Relaxed structures: P-3m1 Nd2O2Se(01-11) on Pnma Sb2S3(101)

4 cells of Nd2O2Se(01-11) on 2 of Sb2S3(101), with [11-2-3] along [010]; the film is strained by +3.6% and −5.0% in the plane and +0.2% along its normal. The learned potential PET-MAD placed the film on the substrate, for up to three pairs of terminations. DFT then relaxed up to 6 Å on each side of the interface, with the rest of the substrate held and the rest of the film rigid, and the same atoms of each slab alone.

The interface (48 Nd, 48 O, 72 S, 48 Sb and 24 Se atoms), relaxed in r2SCAN+rVV10:
240
Lattice="-7.6777 0 0 -3.8389 -16.0262 0 0 0 57.6" pbc="T T F"
S -4.8 -1.703 7.213
S -0.961 -1.703 7.213
S -6.715 -4.519 8.533
S -2.876 -4.519 8.533
Sb -6.719 -2.028 8.79
Sb -2.88 -2.028 8.79
S -6.724 -7.976 8.931
S -2.885 -7.976 8.931
Sb -8.644 -9.568 9.283
Sb -4.805 -9.568 9.283
Sb -8.63 -5.301 10.224
Sb -4.791 -5.301 10.224
S -6.72 -11.9 10.301
S -2.882 -11.9 10.301
Sb -8.637 -13.911 10.784
Sb -4.799 -13.911 10.784
S -4.798 -3.051 11.184
S -0.959 -3.051 11.184
S -10.558 -15.579 11.568
S -6.719 -15.579 11.568
S -8.643 -9.233 11.744
S -4.804 -9.233 11.744
S -6.715 -5.805 12.309
S -2.876 -5.805 12.309
Sb -6.728 -10.939 12.563
Sb -2.889 -10.939 12.563
S -8.636 -12.96 13.04
S -4.797 -12.96 13.04
Sb -6.722 -3.489 13.143
Sb -2.883 -3.489 13.143
Sb -10.557 -15.212 14.079
Sb -6.718 -15.212 14.079
S -4.799 -0.853 14.218
S -0.96 -0.853 14.218
Sb -8.637 -6.731 14.539
Sb -4.799 -6.731 14.539
S -8.637 -4.225 14.864
S -4.799 -4.225 14.864
S -8.637 -9.82 15.191
S -4.799 -9.82 15.191
S -6.718 -6.837 16.208
S -2.879 -6.837 16.208
S -10.557 -12.432 16.535
S -6.718 -12.432 16.535
Sb -6.718 -9.926 16.861
Sb -2.879 -9.926 16.861
S -10.557 -15.804 17.181
S -6.718 -15.804 17.181
Sb -4.799 -1.445 17.32
Sb -0.96 -1.445 17.32
Sb -8.637 -13.194 18.244
Sb -4.799 -13.194 18.244
S -6.718 -3.693 18.327
S -2.879 -3.693 18.327
Sb -8.637 -5.723 18.796
Sb -4.799 -5.723 18.796
S -8.637 -10.889 19.129
S -4.799 -10.889 19.129
S -6.718 -7.416 19.592
S -2.879 -7.416 19.592
S -4.799 -1.07 19.819
S -0.96 -1.07 19.819
S -10.557 -13.624 20.282
S -6.718 -13.624 20.282
Sb -6.718 -2.764 20.615
Sb -2.879 -2.764 20.615
S -8.637 -4.793 21.084
S -4.799 -4.793 21.084
Sb -6.718 -11.318 21.167
Sb -2.879 -11.318 21.167
Sb -6.718 -7.041 22.091
Sb -2.879 -7.041 22.091
S -8.637 -8.709 22.23
S -4.799 -8.709 22.23
Sb -8.637 -14.586 22.55
Sb -4.799 -14.586 22.55
S -8.637 -12.08 22.876
S -4.799 -12.08 22.876
S -4.799 -1.65 23.203
S -0.96 -1.65 23.203
S -10.557 -14.692 24.22
S -6.718 -14.692 24.22
S -6.718 -4.261 24.547
S -2.879 -4.261 24.547
Sb -6.718 -1.756 24.873
Sb -2.879 -1.756 24.873
S -6.718 -7.633 25.193
S -2.879 -7.633 25.193
Sb -8.637 -9.3 25.332
Sb -4.799 -9.3 25.332
Sb -8.637 -5.055 26.186
Sb -4.809 -5.041 26.233
S -2.863 -11.52 26.354
S -6.745 -11.761 26.492
Sb -8.578 -13.774 27.096
Sb -4.813 -13.82 27.095
S -0.953 -2.769 27.238
S -4.838 -2.747 27.187
S -6.712 -15.391 27.756
S -8.58 -8.975 27.837
S -4.859 -8.998 27.825
S -10.608 -15.463 28.051
S -6.702 -5.485 28.152
S -2.914 -5.527 28.173
Sb -2.892 -10.591 28.596
Sb -6.715 -10.811 28.738
Sb -6.784 -3.175 28.978
S -8.654 -12.656 29.322
S -4.768 -12.635 29.273
Sb -2.894 -3.462 29.574
Sb -8.65 -6.825 29.994
Sb -4.828 -6.834 30.05
Sb -10.61 -15.01 30.574
Sb -6.839 -14.77 30.699
S -4.775 -0.553 30.746
S -2.871 -8.184 30.929
S -8.611 -4.333 30.919
S -4.653 -4.519 31.037
S -1.026 -0.503 31.055
S -6.827 -7.607 31.546
O -7.199 -14.253 32.665
O -8.335 -10.291 33.223
O -2.666 -2.274 33.213
O -1.669 -6.277 33.337
Se -3.827 -11.177 33.537
Se -10.438 -15.058 33.709
Nd -8.805 -12.439 33.704
Nd -4.046 -0.598 33.729
Nd -2.083 -8.494 33.773
Nd -3.073 -4.519 33.75
Se -5.771 -3.07 33.825
Se -4.717 -7.12 33.924
Nd -0.667 -1.717 34.022
Nd -5.355 -13.72 34.109
Nd -6.365 -9.672 34.073
Nd -7.337 -5.725 34.08
O -5.923 -15.899 34.788
O -6.814 -12.08 34.8
O -1.076 -3.917 34.845
O -7.766 -7.983 34.892
O -9.312 -12.654 35.993
O -2.599 -8.709 36.106
O -3.568 -4.647 36.093
O -4.53 -0.642 36.058
Nd -9.787 -14.928 36.814
Nd -3.071 -10.919 36.809
Nd -4.028 -6.907 36.821
Nd -5.01 -2.914 36.811
Se -7.609 -1.467 36.949
Se -4.707 -13.53 36.972
Se -5.683 -9.561 36.968
Se -6.645 -5.515 36.99
Nd -7.329 -12.132 37.11
Nd -8.284 -8.124 37.137
Nd -1.569 -4.101 37.109
Nd -2.538 -0.109 37.112
O -7.811 -14.368 37.859
O -8.761 -10.41 37.874
O -2.037 -6.365 37.874
O -3.012 -2.337 37.866
O -10.25 -15.076 39.176
O -3.532 -11.069 39.176
O -4.492 -7.063 39.176
O -5.452 -3.056 39.176
Nd -4.028 -13.292 39.938
Nd -4.987 -9.286 39.938
Nd -5.947 -5.279 39.938
Nd -6.907 -1.272 39.938
Se -5.65 -15.93 40.072
Se -6.61 -11.924 40.072
Se -7.57 -7.917 40.072
Se -8.53 -3.911 40.072
Nd -8.232 -14.559 40.204
Nd -9.192 -10.552 40.204
Nd -2.474 -6.546 40.204
Nd -3.434 -2.539 40.204
O -9.689 -12.776 40.97
O -2.971 -8.769 40.97
O -3.931 -4.763 40.97
O -4.89 -0.756 40.97
O -4.456 -13.463 42.283
O -5.415 -9.457 42.283
O -6.375 -5.45 42.283
O -7.335 -1.443 42.283
Nd -4.951 -15.686 43.045
Nd -5.911 -11.679 43.045
Nd -6.87 -7.673 43.045
Nd -7.83 -3.666 43.045
Se -7.533 -14.318 43.179
Se -8.493 -10.311 43.179
Se -1.775 -6.305 43.179
Se -2.735 -2.298 43.179
Nd -10.115 -12.946 43.311
Nd -3.397 -8.939 43.311
Nd -4.357 -4.933 43.311
Nd -5.317 -0.926 43.311
O -10.612 -15.17 44.077
O -3.894 -11.163 44.077
O -4.854 -7.156 44.077
O -5.814 -3.15 44.077
O -5.379 -15.857 45.39
O -6.338 -11.85 45.39
O -7.298 -7.844 45.39
O -8.258 -3.837 45.39
Nd -6.841 -14.117 46.17
Nd -7.8 -10.11 46.17
Nd -8.76 -6.104 46.17
Nd -2.042 -2.097 46.17
Se -9.45 -12.715 46.325
Se -2.733 -8.708 46.325
Se -3.692 -4.702 46.325
Se -4.652 -0.695 46.325
Nd -11.082 -15.31 46.514
Nd -4.364 -11.303 46.514
Nd -5.324 -7.297 46.514
Nd -6.284 -3.29 46.514
O -4.845 -13.562 47.306
O -5.805 -9.555 47.306
O -6.765 -5.548 47.306
O -7.724 -1.542 47.306
O -7.327 -14.278 48.479
O -8.287 -10.271 48.479
O -1.569 -6.265 48.479
O -2.528 -2.258 48.479
Nd -8.77 -12.52 49.252
Nd -2.052 -8.514 49.252
Nd -3.011 -4.507 49.252
Nd -3.971 -0.501 49.252
Nd -5.367 -13.744 49.692
Nd -6.327 -9.737 49.692
Nd -7.287 -5.731 49.692
Nd -0.569 -1.724 49.692
Se -10.348 -15.106 49.831
Se -3.63 -11.1 49.831
Se -4.589 -7.093 49.831
Se -5.549 -3.087 49.831
O -5.874 -16.009 50.229
O -6.833 -12.002 50.229
O -7.793 -7.996 50.229
O -1.075 -3.989 50.229

The strained slab of P-3m1 Nd2O2Se(01-11) alone (48 Nd, 48 O and 24 Se atoms), relaxed in r2SCAN+rVV10:
120
Lattice="-7.6777 0 0 -3.8389 -16.0262 0 0 0 30.24" pbc="T T F"
O -7.323 -14.215 6.678
O -8.283 -10.208 6.678
O -1.565 -6.202 6.678
O -2.525 -2.195 6.678
Se -10.502 -15.113 7.127
Se -3.784 -11.107 7.127
Se -4.744 -7.1 7.127
Se -5.704 -3.094 7.127
Nd -8.758 -12.463 7.234
Nd -2.04 -8.456 7.234
Nd -3 -4.449 7.234
Nd -3.96 -0.443 7.234
Nd -5.38 -13.697 7.636
Nd -6.34 -9.691 7.636
Nd -7.299 -5.684 7.636
Nd -0.581 -1.678 7.636
O -5.839 -15.937 8.383
O -6.799 -11.93 8.383
O -7.759 -7.924 8.383
O -1.041 -3.917 8.383
O -9.305 -12.655 9.533
O -2.587 -8.648 9.533
O -3.547 -4.641 9.533
O -4.507 -0.635 9.533
Nd -9.782 -14.909 10.287
Nd -3.064 -10.902 10.287
Nd -4.024 -6.895 10.287
Nd -4.984 -2.889 10.287
Se -4.702 -13.505 10.507
Se -5.662 -9.498 10.507
Se -6.622 -5.492 10.507
Se -7.581 -1.485 10.507
Nd -7.323 -12.109 10.636
Nd -8.283 -8.102 10.636
Nd -1.565 -4.096 10.636
Nd -2.524 -0.089 10.636
O -7.804 -14.363 11.361
O -8.763 -10.357 11.361
O -2.045 -6.35 11.361
O -3.005 -2.344 11.361
O -10.231 -15.055 12.685
O -3.513 -11.048 12.685
O -4.473 -7.042 12.685
O -5.433 -3.035 12.685
Nd -4.009 -13.271 13.447
Nd -4.969 -9.265 13.447
Nd -5.928 -5.258 13.447
Nd -6.888 -1.252 13.447
Se -5.632 -15.909 13.58
Se -6.591 -11.903 13.58
Se -7.551 -7.896 13.58
Se -8.511 -3.89 13.58
Nd -8.214 -14.537 13.713
Nd -9.173 -10.531 13.713
Nd -2.455 -6.524 13.713
Nd -3.415 -2.518 13.713
O -9.67 -12.755 14.479
O -2.952 -8.748 14.479
O -3.912 -4.742 14.479
O -4.872 -0.735 14.479
O -4.437 -13.442 15.792
O -5.396 -9.435 15.792
O -6.356 -5.429 15.792
O -7.316 -1.422 15.792
Nd -4.932 -15.665 16.554
Nd -5.892 -11.658 16.554
Nd -6.852 -7.652 16.554
Nd -7.811 -3.645 16.554
Se -7.515 -14.297 16.688
Se -8.474 -10.29 16.688
Se -1.756 -6.284 16.688
Se -2.716 -2.277 16.688
Nd -10.097 -12.925 16.82
Nd -3.379 -8.918 16.82
Nd -4.338 -4.912 16.82
Nd -5.298 -0.905 16.82
O -10.593 -15.149 17.586
O -3.875 -11.142 17.586
O -4.835 -7.135 17.586
O -5.795 -3.129 17.586
O -5.36 -15.836 18.899
O -6.32 -11.829 18.899
O -7.279 -7.823 18.899
O -8.239 -3.816 18.899
Nd -6.822 -14.096 19.679
Nd -7.782 -10.089 19.679
Nd -8.741 -6.083 19.679
Nd -2.023 -2.076 19.679
Se -9.432 -12.694 19.834
Se -2.714 -8.687 19.834
Se -3.674 -4.681 19.834
Se -4.633 -0.674 19.834
Nd -11.063 -15.289 20.023
Nd -4.345 -11.282 20.023
Nd -5.305 -7.276 20.023
Nd -6.265 -3.269 20.023
O -4.826 -13.54 20.815
O -5.786 -9.534 20.815
O -6.746 -5.527 20.815
O -7.706 -1.521 20.815
O -7.308 -14.257 21.987
O -8.268 -10.25 21.987
O -1.55 -6.244 21.987
O -2.509 -2.237 21.987
Nd -8.751 -12.499 22.761
Nd -9.711 -8.493 22.761
Nd -2.993 -4.486 22.761
Nd -3.952 -0.48 22.761
Nd -5.348 -13.723 23.2
Nd -6.308 -9.716 23.2
Nd -7.268 -5.71 23.2
Nd -0.55 -1.703 23.2
Se -10.329 -15.085 23.339
Se -3.611 -11.079 23.339
Se -4.571 -7.072 23.339
Se -5.53 -3.066 23.339
O -5.855 -15.988 23.737
O -6.815 -11.981 23.737
O -7.774 -7.975 23.737
O -1.056 -3.968 23.737
